Relaxed structures from a DFT study of F at the coincidence interface of Mo(110) with β-Si3N4(0001)

They can include metastable forms and reference structures, such as a clean host or a free molecule. Learned potentials proposed many of the starting structures, and made any amorphous part.

A slab (FMo89N64Si48), relaxed in r2SCAN with the first 43 atoms held:
202
Lattice="0 7.7175 0 -13.6428 0 0 0 0 36.51" pbc="T T F"
N -2.222 1.028 15.489
N -11.529 1.501 15.456
N -6.637 1.457 15.515
Si -1.19 2.458 15.539
N -9.056 4.964 15.523
N -4.761 5.199 15.489
N -13.46 5.405 15.544
Si -8.401 1.648 15.637
Si -4.013 3.615 15.604
N -2.261 3.849 15.639
Si -1.586 5.47 15.646
Si -10.848 7.625 15.613
Si -7.99 6.339 15.655
N -9.079 0.025 15.752
Si -12.052 2.371 16.849
Si -2.784 0.249 16.934
Si -5.623 1.343 16.92
N -0.108 2.521 16.851
Si -5.175 6.053 16.932
N -4.514 7.683 16.855
N -8.998 2.539 17.006
N -4.45 2.666 16.996
N -11.335 4.028 17.02
Si -9.538 4.213 17.011
Si -12.49 5.491 16.966
N -6.906 6.341 17.044
N -11.491 6.929 17.059
N -2.11 6.243 17.164
Mo -10.009 7.399 18.808
Mo -0.08 2.378 18.908
Mo -10.734 2.497 18.911
Mo -8.019 2.453 18.875
Mo -2.741 2.455 18.899
Mo -0.84 5.131 18.929
Mo -3.559 5.167 18.913
Mo -12.633 7.645 18.93
Mo -7.268 7.608 18.887
Mo -5.392 2.706 18.978
Mo -6.336 5.132 18.998
Mo -1.684 7.586 19.049
Mo -4.545 7.692 19.109
Mo -11.815 4.852 19.179
Mo -9.018 5.067 19.243
N -2.412 3.797 6.501
N -9.099 0.029 6.718
N -1.876 0.229 6.813
N -11.559 1.438 6.899
N -6.641 1.445 6.907
N -9.151 4.947 6.912
N -4.89 5.223 6.897
Si -10.788 0.059 7.149
Si -8.219 1.484 7.15
Si -3.955 3.923 7.083
N -0.086 5.214 7.134
Si -8.27 6.264 7.155
Si -1.351 6.432 7.178
Si -0.993 3.718 7.256
N -4.594 0.026 8.242
Si -5.61 1.453 8.241
Si -12.101 2.284 8.244
Si -5.302 6.112 8.235
Si -2.849 0.131 8.273
N -0.219 2.625 8.316
N -4.471 2.808 8.326
N -11.401 3.899 8.261
Si -9.633 4.083 8.267
N -8.933 2.448 8.368
Si -12.442 5.279 8.383
N -7.089 6.367 8.377
N -11.387 6.699 8.354
N -2.235 6.223 8.605
N -2.278 1.004 9.726
Si -1.248 2.401 9.748
N -9.125 0.025 9.766
N -11.676 1.431 9.757
N -6.597 1.494 9.773
Si -8.354 1.641 9.831
Si -4.069 3.679 9.785
N -2.272 3.824 9.753
N -9.122 4.884 9.789
N -4.857 5.258 9.769
Si -8.071 6.302 9.837
Si -10.896 7.575 9.836
N -13.42 5.354 9.852
Si -1.566 5.427 9.917
N -4.568 0.005 11.199
Si -2.808 0.185 11.191
Si -5.608 1.429 11.202
Si -12.132 2.286 11.194
N -0.252 2.417 11.194
N -4.538 2.831 11.231
N -11.397 3.889 11.233
Si -9.634 4.072 11.235
Si -5.298 6.115 11.203
N -8.874 2.477 11.26
Si -12.432 5.311 11.276
N -7.071 6.308 11.259
N -2.06 6.305 11.321
N -11.372 6.725 11.271
N -2.283 1.023 12.637
N -11.609 1.448 12.634
Si -1.236 2.44 12.643
N -9.09 0.032 12.728
N -6.601 1.466 12.655
Si -8.361 1.639 12.709
Si -4.038 3.67 12.678
N -2.274 3.861 12.688
N -9.107 4.913 12.676
N -13.427 5.346 12.713
N -4.817 5.254 12.65
Si -1.56 5.468 12.749
Si -8.046 6.324 12.718
Si -10.847 7.578 12.709
N -4.565 0 14.111
Si -2.805 0.191 14.079
Si -5.609 1.426 14.089
Si -12.103 2.324 14.051
N -0.223 2.45 14.064
N -8.863 2.484 14.149
N -4.524 2.81 14.118
N -11.38 3.932 14.147
Si -9.605 4.089 14.128
Si -12.423 5.352 14.134
Si -5.284 6.102 14.093
N -7.044 6.315 14.152
N -2.078 6.306 14.18
N -11.358 6.758 14.164
Mo -11.743 1.152 21.083
Mo -9.002 1.198 21.112
Mo -1.763 3.771 21.108
Mo -13.573 6.313 21.148
Mo -6.292 1.236 21.183
Mo -3.565 1.242 21.165
Mo -0.849 1.189 21.205
Mo -12.672 3.705 21.189
Mo -9.903 3.72 21.248
Mo -7.188 3.765 21.234
Mo -4.478 3.81 21.185
Mo -10.839 6.342 21.189
Mo -2.665 6.335 21.179
Mo -8.093 6.408 21.233
Mo -5.404 6.355 21.189
Mo -13.574 2.456 23.389
Mo -10.839 2.46 23.394
Mo -8.106 2.469 23.415
Mo -5.373 2.486 23.418
Mo -2.657 2.495 23.398
Mo -11.758 5.046 23.404
Mo -0.839 5.046 23.39
Mo -9.022 5.053 23.431
Mo -6.298 5.054 23.425
Mo -3.569 5.062 23.404
Mo -12.657 7.611 23.4
Mo -9.942 7.627 23.399
Mo -7.199 7.633 23.4
Mo -4.475 7.632 23.42
Mo -1.756 7.628 23.394
Mo -11.757 1.184 25.615
Mo -9.018 1.19 25.629
Mo -6.298 1.198 25.645
Mo -3.571 1.181 25.645
Mo -0.838 1.187 25.616
Mo -12.66 3.756 25.613
Mo -9.933 3.758 25.627
Mo -4.474 3.769 25.644
Mo -1.753 3.753 25.621
Mo -13.578 6.331 25.619
Mo -10.843 6.334 25.629
Mo -8.115 6.34 25.646
Mo -2.658 6.333 25.639
Mo -7.193 3.775 25.655
Mo -5.385 6.339 25.654
Mo -2.656 2.489 27.847
Mo -0.835 5.034 27.84
Mo -9.942 7.626 27.848
Mo -13.575 2.471 27.855
Mo -10.847 2.469 27.861
Mo -8.114 2.487 27.867
Mo -5.367 2.48 27.888
Mo -11.759 5.045 27.863
Mo -9.027 5.05 27.877
Mo -6.286 5.051 27.904
Mo -3.579 5.073 27.898
Mo -12.663 7.607 27.858
Mo -7.189 7.606 27.885
Mo -4.473 7.639 27.894
Mo -1.758 7.623 27.886
Mo -11.746 1.144 29.985
Mo -9.044 1.17 29.999
Mo -6.402 1.241 29.97
Mo -3.61 1.226 30.041
Mo -0.795 1.218 29.951
Mo -9.966 3.717 29.987
Mo -7.222 3.693 29.964
Mo -4.42 3.677 29.985
Mo -12.676 3.791 29.984
Mo -1.762 3.773 29.986
Mo -13.616 6.325 29.993
Mo -10.817 6.319 30.003
Mo -8.222 6.328 29.969
Mo -2.548 6.301 30.035
F -3.686 7.349 31.431

A slab (FMo90N64Si48, net moment 0.8 μB), relaxed in r2SCAN with the first 43 atoms held:
203
Lattice="0 7.7175 0 -13.6428 0 0 0 0 36.51" pbc="T T F"
N -2.222 1.028 15.489
N -11.529 1.501 15.456
N -6.637 1.457 15.515
Si -1.19 2.458 15.539
N -9.056 4.964 15.523
N -4.761 5.199 15.489
N -13.46 5.405 15.544
Si -8.401 1.648 15.637
Si -4.013 3.615 15.604
N -2.261 3.849 15.639
Si -1.586 5.47 15.646
Si -10.848 7.625 15.613
Si -7.99 6.339 15.655
N -9.079 0.025 15.752
Si -12.052 2.371 16.849
Si -2.784 0.249 16.934
Si -5.623 1.343 16.92
N -0.108 2.521 16.851
Si -5.175 6.053 16.932
N -4.514 7.683 16.855
N -8.998 2.539 17.006
N -4.45 2.666 16.996
N -11.335 4.028 17.02
Si -9.538 4.213 17.011
Si -12.49 5.491 16.966
N -6.906 6.341 17.044
N -11.491 6.929 17.059
N -2.11 6.243 17.164
Mo -10.009 7.399 18.808
Mo -0.08 2.378 18.908
Mo -10.734 2.497 18.911
Mo -8.019 2.453 18.875
Mo -2.741 2.455 18.899
Mo -0.84 5.131 18.929
Mo -3.559 5.167 18.913
Mo -12.633 7.645 18.93
Mo -7.268 7.608 18.887
Mo -5.392 2.706 18.978
Mo -6.336 5.132 18.998
Mo -1.684 7.586 19.049
Mo -4.545 7.692 19.109
Mo -11.815 4.852 19.179
Mo -9.018 5.067 19.243
F -0.232 2.86 5.588
N -9.098 0.019 6.717
N -2.323 4.237 6.666
N -2.01 7.58 6.761
N -11.515 1.444 6.913
N -6.65 1.469 6.906
Si -0.725 3.568 6.9
N -9.163 4.932 6.915
N -4.925 5.284 6.886
Si -10.796 0.039 7.145
Si -8.231 1.48 7.149
Si -3.947 4.03 7.12
N -0.059 5.182 7.113
Si -1.663 5.912 7.073
Si -8.29 6.252 7.153
Si -5.611 1.478 8.227
Si -12.121 2.266 8.244
Si -5.351 6.132 8.248
N -4.62 0.035 8.257
Si -2.876 0.046 8.279
N -0.245 2.581 8.267
N -4.42 2.83 8.286
N -11.422 3.889 8.275
Si -9.663 4.073 8.268
Si -12.481 5.278 8.348
N -8.936 2.447 8.372
N -7.116 6.368 8.384
N -11.385 6.686 8.359
N -2.244 6.202 8.662
N -2.285 0.997 9.687
Si -1.249 2.413 9.693
N -9.128 0.027 9.777
N -11.682 1.421 9.762
N -6.591 1.519 9.765
Si -8.357 1.644 9.827
Si -4.046 3.685 9.792
N -2.281 3.826 9.809
N -9.133 4.881 9.793
N -4.875 5.252 9.764
Si -8.092 6.3 9.843
Si -10.904 7.568 9.828
N -13.415 5.347 9.858
Si -1.536 5.405 9.949
N -4.567 0.002 11.197
Si -2.8 0.186 11.172
Si -5.606 1.43 11.195
Si -12.143 2.28 11.186
N -0.261 2.414 11.174
N -4.54 2.83 11.23
N -11.399 3.88 11.247
Si -9.64 4.067 11.234
Si -5.303 6.114 11.2
N -8.872 2.476 11.264
Si -12.427 5.306 11.27
N -7.076 6.309 11.261
N -2.049 6.31 11.337
N -11.367 6.719 11.275
N -2.288 1.029 12.628
N -11.616 1.444 12.635
Si -1.235 2.444 12.626
N -4.818 5.252 12.65
N -9.091 0.031 12.738
N -6.601 1.463 12.653
Si -8.362 1.636 12.706
Si -4.033 3.669 12.676
N -2.274 3.864 12.708
N -9.107 4.91 12.679
N -13.424 5.342 12.716
Si -8.05 6.323 12.717
Si -10.85 7.577 12.705
Si -1.556 5.471 12.756
Si -12.107 2.322 14.044
N -4.564 0 14.114
Si -2.804 0.194 14.068
Si -5.608 1.425 14.082
N -0.227 2.448 14.062
N -4.525 2.81 14.121
Si -9.606 4.086 14.124
Si -12.42 5.35 14.129
Si -5.284 6.103 14.087
N -8.861 2.483 14.153
N -11.38 3.929 14.156
N -7.044 6.314 14.156
N -2.077 6.31 14.188
N -11.357 6.756 14.169
Mo -11.741 1.156 21.086
Mo -9.005 1.201 21.111
Mo -1.759 3.775 21.105
Mo -13.569 6.317 21.148
Mo -6.295 1.24 21.184
Mo -3.562 1.244 21.163
Mo -0.847 1.193 21.209
Mo -12.669 3.709 21.194
Mo -7.19 3.769 21.233
Mo -4.475 3.812 21.184
Mo -10.841 6.346 21.191
Mo -2.662 6.338 21.179
Mo -8.094 6.412 21.231
Mo -5.404 6.36 21.187
Mo -9.903 3.724 21.252
Mo -13.573 2.464 23.394
Mo -10.84 2.467 23.404
Mo -8.107 2.478 23.422
Mo -5.373 2.491 23.408
Mo -2.656 2.497 23.403
Mo -0.836 5.05 23.394
Mo -11.759 5.053 23.41
Mo -9.029 5.062 23.431
Mo -6.299 5.058 23.419
Mo -3.565 5.066 23.401
Mo -12.655 7.617 23.407
Mo -9.944 7.635 23.399
Mo -7.205 7.641 23.4
Mo -4.473 7.639 23.413
Mo -1.748 7.631 23.392
Mo -11.754 1.194 25.629
Mo -9.023 1.199 25.642
Mo -6.294 1.204 25.641
Mo -3.562 1.202 25.63
Mo -0.836 1.199 25.624
Mo -12.661 3.768 25.632
Mo -9.935 3.769 25.634
Mo -7.202 3.773 25.643
Mo -4.473 3.776 25.641
Mo -1.745 3.771 25.627
Mo -13.574 6.342 25.63
Mo -10.843 6.345 25.643
Mo -8.116 6.349 25.645
Mo -2.654 6.345 25.633
Mo -5.383 6.353 25.639
Mo -13.572 2.484 27.871
Mo -10.845 2.487 27.879
Mo -8.117 2.486 27.88
Mo -5.382 2.485 27.879
Mo -2.654 2.484 27.873
Mo -11.755 5.056 27.874
Mo -9.023 5.061 27.883
Mo -6.294 5.057 27.88
Mo -3.565 5.057 27.875
Mo -0.837 5.057 27.875
Mo -12.664 7.631 27.875
Mo -9.937 7.63 27.878
Mo -7.205 7.633 27.881
Mo -4.476 7.629 27.878
Mo -1.748 7.629 27.874
Mo -11.757 1.2 30.004
Mo -9.027 1.201 30.006
Mo -6.294 1.198 30.004
Mo -3.563 1.2 30.005
Mo -0.838 1.201 30.004
Mo -12.661 3.772 30.005
Mo -9.938 3.771 30.005
Mo -7.203 3.773 30.005
Mo -4.471 3.772 30.003
Mo -1.743 3.773 30
Mo -13.573 6.343 30.003
Mo -10.845 6.346 30.007
Mo -8.118 6.342 30.005
Mo -5.384 6.345 30.004
Mo -2.656 6.346 30.002
